Relaxed structures: P21/m HfSe3(001) on Fm-3m MgO(100)

4 cells of HfSe3(001) on 9 of MgO(100), with [120] along [011]; the film is strained by +2.0% and −3.5% in the plane and +0.9% along its normal. The learned potential PET-MAD placed the film on the substrate, for up to three pairs of terminations. DFT then relaxed up to 6 Å on each side of the interface, with the rest of the substrate held and the rest of the film rigid, and the same atoms of each slab alone.

The interface (24 Hf, 81 Mg, 81 O and 72 Se atoms), relaxed in r2SCAN+rVV10:
258
Lattice="-8.8772 0 0 -2.9591 -8.8772 0 0 0 60.48" pbc="T T F"
O -10.359 -7.398 7.727
O -7.4 -7.398 7.727
O -4.441 -7.398 7.727
Mg -8.88 -5.918 7.743
Mg -5.921 -5.918 7.743
Mg -2.962 -5.918 7.743
O -7.4 -4.439 7.727
O -4.441 -4.439 7.727
O -1.482 -4.439 7.727
Mg -8.88 -2.959 7.743
Mg -5.921 -2.959 7.743
Mg -2.962 -2.959 7.743
O -7.4 -1.48 7.727
O -4.441 -1.48 7.727
O -1.482 -1.48 7.727
Mg -5.921 0 7.743
Mg -2.962 0 7.743
Mg -0.003 0 7.743
Mg -10.359 -7.398 9.832
Mg -7.4 -7.398 9.832
Mg -4.441 -7.398 9.832
Mg -7.4 -4.439 9.832
Mg -4.441 -4.439 9.832
Mg -1.482 -4.439 9.832
Mg -7.4 -1.48 9.832
Mg -4.441 -1.48 9.832
Mg -1.482 -1.48 9.832
O -8.88 -5.919 9.85
O -5.921 -5.919 9.85
O -2.962 -5.919 9.85
O -8.88 -2.96 9.85
O -5.921 -2.96 9.85
O -2.962 -2.96 9.85
O -5.921 -0.001 9.85
O -2.962 -0.001 9.85
O -0.003 -0.001 9.85
O -10.358 -7.398 11.944
O -7.4 -7.398 11.944
O -4.44 -7.398 11.944
Mg -8.879 -5.918 11.926
Mg -5.92 -5.918 11.926
Mg -2.961 -5.918 11.926
O -7.4 -4.439 11.944
O -4.44 -4.439 11.944
O -1.481 -4.439 11.944
Mg -8.879 -2.959 11.926
Mg -5.92 -2.959 11.926
Mg -2.961 -2.959 11.926
O -7.4 -1.48 11.944
O -4.44 -1.48 11.944
O -1.481 -1.48 11.944
Mg -5.92 0 11.926
Mg -2.961 0 11.926
Mg -0.002 0 11.926
Mg -10.357 -7.398 14.026
Mg -7.398 -7.398 14.026
Mg -4.439 -7.398 14.026
O -8.877 -5.918 14.026
O -5.918 -5.918 14.026
O -2.959 -5.918 14.026
Mg -7.398 -4.439 14.026
Mg -4.439 -4.439 14.026
Mg -1.48 -4.439 14.026
O -8.877 -2.959 14.026
O -5.918 -2.959 14.026
O -2.959 -2.959 14.026
Mg -7.398 -1.48 14.026
Mg -4.439 -1.48 14.026
Mg -1.48 -1.48 14.026
O -5.918 0 14.026
O -2.959 0 14.026
O 0 0 14.026
O -10.357 -7.398 16.119
O -7.398 -7.398 16.119
O -4.439 -7.398 16.119
Mg -8.877 -5.918 16.119
Mg -5.918 -5.918 16.119
Mg -2.959 -5.918 16.119
O -7.398 -4.439 16.119
O -4.439 -4.439 16.119
O -1.48 -4.439 16.119
Mg -8.877 -2.959 16.119
Mg -5.918 -2.959 16.119
Mg -2.959 -2.959 16.119
O -7.398 -1.48 16.119
O -4.439 -1.48 16.119
O -1.48 -1.48 16.119
Mg -5.918 0 16.119
Mg -2.959 0 16.119
Mg 0 0 16.119
Mg -10.357 -7.398 18.211
Mg -7.398 -7.398 18.211
Mg -4.439 -7.398 18.211
O -8.877 -5.918 18.211
O -5.918 -5.918 18.211
O -2.959 -5.918 18.211
Mg -7.398 -4.439 18.211
Mg -4.439 -4.439 18.211
Mg -1.48 -4.439 18.211
O -8.877 -2.959 18.211
O -5.918 -2.959 18.211
O -2.959 -2.959 18.211
Mg -7.398 -1.48 18.211
Mg -4.439 -1.48 18.211
Mg -1.48 -1.48 18.211
O -5.918 0 18.211
O -2.959 0 18.211
O 0 0 18.211
O -10.357 -7.398 20.309
O -7.397 -7.398 20.309
O -4.439 -7.398 20.308
Mg -8.877 -5.919 20.309
Mg -5.918 -5.918 20.309
Mg -2.959 -5.918 20.309
O -7.398 -4.439 20.309
O -4.438 -4.438 20.309
O -1.479 -4.439 20.308
Mg -8.877 -2.959 20.309
Mg -5.918 -2.959 20.309
Mg -2.959 -2.959 20.309
O -7.397 -1.48 20.309
O -4.439 -1.48 20.309
O -1.479 -1.48 20.309
Mg -5.918 0 20.309
Mg -2.959 0 20.309
Mg 0 0 20.309
O -8.876 -8.876 22.405
Mg -10.356 -7.399 22.412
Mg -7.397 -7.397 22.412
Mg -4.439 -7.397 22.41
O -8.877 -5.92 22.404
O -5.918 -5.916 22.404
O -2.958 -5.918 22.402
Mg -10.355 -4.439 22.41
Mg -7.397 -4.44 22.412
Mg -4.438 -4.438 22.412
O -8.877 -2.958 22.404
O -5.918 -2.96 22.405
O -2.958 -2.958 22.405
Mg -7.396 -1.479 22.411
Mg -4.439 -1.48 22.411
Mg -1.479 -1.48 22.412
O -8.877 -0.002 22.404
O -2.959 -0.001 22.404
Mg -2.961 -8.876 24.493
O -10.359 -7.401 24.53
O -7.394 -7.395 24.525
O -4.438 -7.396 24.512
Mg -8.879 -5.917 24.495
Mg -5.915 -5.92 24.498
Mg -2.958 -5.918 24.488
O -10.354 -4.441 24.512
O -7.401 -4.441 24.524
O -4.436 -4.435 24.531
Mg -8.878 -2.959 24.49
Mg -5.918 -2.96 24.494
Mg -2.956 -2.961 24.494
O -7.394 -1.48 24.522
O -4.44 -1.479 24.521
O -1.479 -1.48 24.536
Mg -5.917 0.001 24.496
Mg -2.957 0 24.49
Se -3.729 -8.347 27.708
Se -8.27 -8.04 27.706
Se -9.631 -6.11 27.688
Se -5.301 -5.807 27.675
Se -6.665 -3.879 27.723
Se -2.328 -3.57 27.7
Se -8.249 -1.375 27.744
Se -3.729 -1.667 27.757
Hf -10.43 -8.178 29.328
Hf -7.464 -5.962 29.316
Hf -4.499 -3.746 29.331
Hf -1.547 -1.523 29.343
Se -5.985 -8.179 30.309
Se -3.025 -5.963 30.306
Se -8.943 -3.746 30.309
Se -5.985 -1.524 30.313
Se -8.942 -7.069 31.298
Se -5.987 -4.857 31.299
Se -3.028 -2.637 31.312
Se -8.941 -0.41 31.311
Hf -4.505 -7.073 32.285
Hf -10.423 -4.854 32.285
Hf -7.464 -2.635 32.285
Hf -4.504 -0.415 32.285
Se -6.639 -7.184 33.902
Se -2.378 -6.941 33.923
Se -3.68 -4.964 33.902
Se -8.296 -4.722 33.923
Se -9.598 -2.745 33.902
Se -5.337 -2.503 33.923
Se -6.639 -0.526 33.902
Se -2.378 -0.284 33.923
Se -8.915 -7.107 37.174
Se -4.655 -6.866 37.209
Se -5.956 -4.888 37.174
Se -1.696 -4.647 37.209
Se -2.997 -2.669 37.174
Se -7.614 -2.428 37.209
Se -8.915 -0.45 37.174
Se -4.655 -0.208 37.209
Hf -6.795 -6.978 38.82
Hf -3.836 -4.759 38.82
Hf -0.876 -2.54 38.82
Hf -6.795 -0.32 38.82
Se -2.349 -6.979 39.809
Se -8.267 -4.76 39.809
Se -5.308 -2.54 39.809
Se -2.349 -0.321 39.809
Se -8.271 -8.091 40.796
Se -5.312 -5.872 40.796
Se -2.353 -3.653 40.796
Se -8.271 -1.433 40.796
Hf -3.827 -8.089 41.786
Hf -9.745 -5.87 41.786
Hf -6.786 -3.651 41.786
Hf -3.827 -1.432 41.786
Se -5.961 -8.2 43.402
Se -10.578 -7.958 43.424
Se -3.002 -5.981 43.402
Se -7.619 -5.738 43.424
Se -8.92 -3.761 43.402
Se -4.66 -3.519 43.424
Se -5.961 -1.542 43.402
Se -1.701 -1.3 43.424
Se -8.237 -8.124 46.675
Se -3.978 -7.882 46.71
Se -5.278 -5.904 46.675
Se -9.896 -5.663 46.71
Se -2.319 -3.685 46.675
Se -6.937 -3.444 46.71
Se -8.237 -1.466 46.675
Se -3.978 -1.225 46.71
Hf -6.117 -7.994 48.321
Hf -3.158 -5.775 48.321
Hf -9.076 -3.556 48.321
Hf -6.117 -1.337 48.321
Se -10.553 -7.995 49.316
Se -7.593 -5.776 49.316
Se -4.634 -3.557 49.316
Se -1.675 -1.337 49.316
Se -4.637 -6.886 50.295
Se -1.678 -4.666 50.295
Se -7.596 -2.447 50.295
Se -4.637 -0.228 50.295
Hf -9.075 -6.885 51.298
Hf -6.117 -4.666 51.298
Hf -3.157 -2.447 51.298
Hf -0.198 -0.227 51.298
Se -2.383 -7.047 52.914
Se -6.885 -6.718 52.915
Se -8.301 -4.828 52.914
Se -3.926 -4.499 52.915
Se -5.342 -2.608 52.914
Se -0.967 -2.28 52.915
Se -2.383 -0.389 52.914
Se -6.885 -0.06 52.915

The strained slab of P21/m HfSe3(001) alone (24 Hf and 72 Se atoms), relaxed in r2SCAN+rVV10:
96
Lattice="-8.8772 0 0 -2.9591 -8.8772 0 0 0 38.4" pbc="T T F"
Se -3.747 -8.366 6.599
Se -8.22 -8.001 6.601
Se -9.665 -6.146 6.599
Se -5.261 -5.782 6.601
Se -6.706 -3.927 6.599
Se -2.302 -3.562 6.601
Se -3.747 -1.708 6.6
Se -8.22 -1.343 6.601
Hf -10.422 -8.183 8.222
Hf -7.463 -5.963 8.222
Hf -4.504 -3.744 8.222
Hf -1.545 -1.525 8.222
Se -5.983 -8.183 9.209
Se -3.024 -5.964 9.209
Se -8.942 -3.745 9.209
Se -5.983 -1.525 9.209
Se -8.943 -7.073 10.199
Se -5.984 -4.854 10.199
Se -3.025 -2.634 10.199
Se -8.943 -0.415 10.199
Hf -4.504 -7.074 11.183
Hf -10.422 -4.855 11.183
Hf -7.463 -2.636 11.183
Hf -4.503 -0.416 11.183
Se -6.638 -7.185 12.799
Se -2.377 -6.942 12.821
Se -3.679 -4.965 12.799
Se -8.295 -4.723 12.821
Se -9.597 -2.746 12.799
Se -5.336 -2.504 12.821
Se -6.638 -0.527 12.799
Se -2.377 -0.285 12.821
Se -8.914 -7.109 16.072
Se -4.654 -6.867 16.107
Se -5.955 -4.889 16.072
Se -1.695 -4.648 16.107
Se -2.996 -2.67 16.072
Se -7.613 -2.429 16.107
Se -8.914 -0.451 16.072
Se -4.654 -0.209 16.107
Hf -6.794 -6.979 17.718
Hf -3.835 -4.76 17.718
Hf -0.876 -2.541 17.718
Hf -6.794 -0.321 17.718
Se -2.348 -6.98 18.707
Se -8.266 -4.761 18.707
Se -5.307 -2.541 18.707
Se -2.348 -0.322 18.707
Se -8.27 -8.092 19.694
Se -5.311 -5.873 19.694
Se -2.352 -3.654 19.694
Se -8.27 -1.435 19.694
Hf -3.826 -8.091 20.684
Hf -9.744 -5.871 20.684
Hf -6.785 -3.652 20.684
Hf -3.826 -1.433 20.684
Se -5.96 -8.201 22.3
Se -10.577 -7.959 22.322
Se -3.001 -5.982 22.3
Se -7.618 -5.739 22.322
Se -8.919 -3.762 22.3
Se -4.659 -3.52 22.322
Se -5.96 -1.543 22.3
Se -1.7 -1.301 22.322
Se -8.236 -8.125 25.573
Se -3.977 -7.883 25.608
Se -5.277 -5.905 25.573
Se -9.895 -5.664 25.608
Se -2.318 -3.686 25.573
Se -6.936 -3.445 25.608
Se -8.236 -1.467 25.573
Se -3.977 -1.226 25.608
Hf -6.116 -7.995 27.219
Hf -3.157 -5.776 27.219
Hf -9.075 -3.557 27.219
Hf -6.116 -1.337 27.219
Se -10.552 -7.996 28.214
Se -7.593 -5.777 28.214
Se -4.633 -3.558 28.214
Se -1.674 -1.339 28.214
Se -4.636 -6.887 29.193
Se -1.677 -4.667 29.193
Se -7.595 -2.448 29.193
Se -4.636 -0.229 29.193
Hf -9.075 -6.886 30.196
Hf -6.115 -4.667 30.196
Hf -3.156 -2.448 30.196
Hf -0.197 -0.228 30.196
Se -2.382 -7.048 31.812
Se -6.884 -6.719 31.813
Se -8.3 -4.829 31.812
Se -3.925 -4.5 31.813
Se -5.341 -2.609 31.812
Se -0.966 -2.281 31.813
Se -2.382 -0.39 31.812
Se -6.884 -0.061 31.813
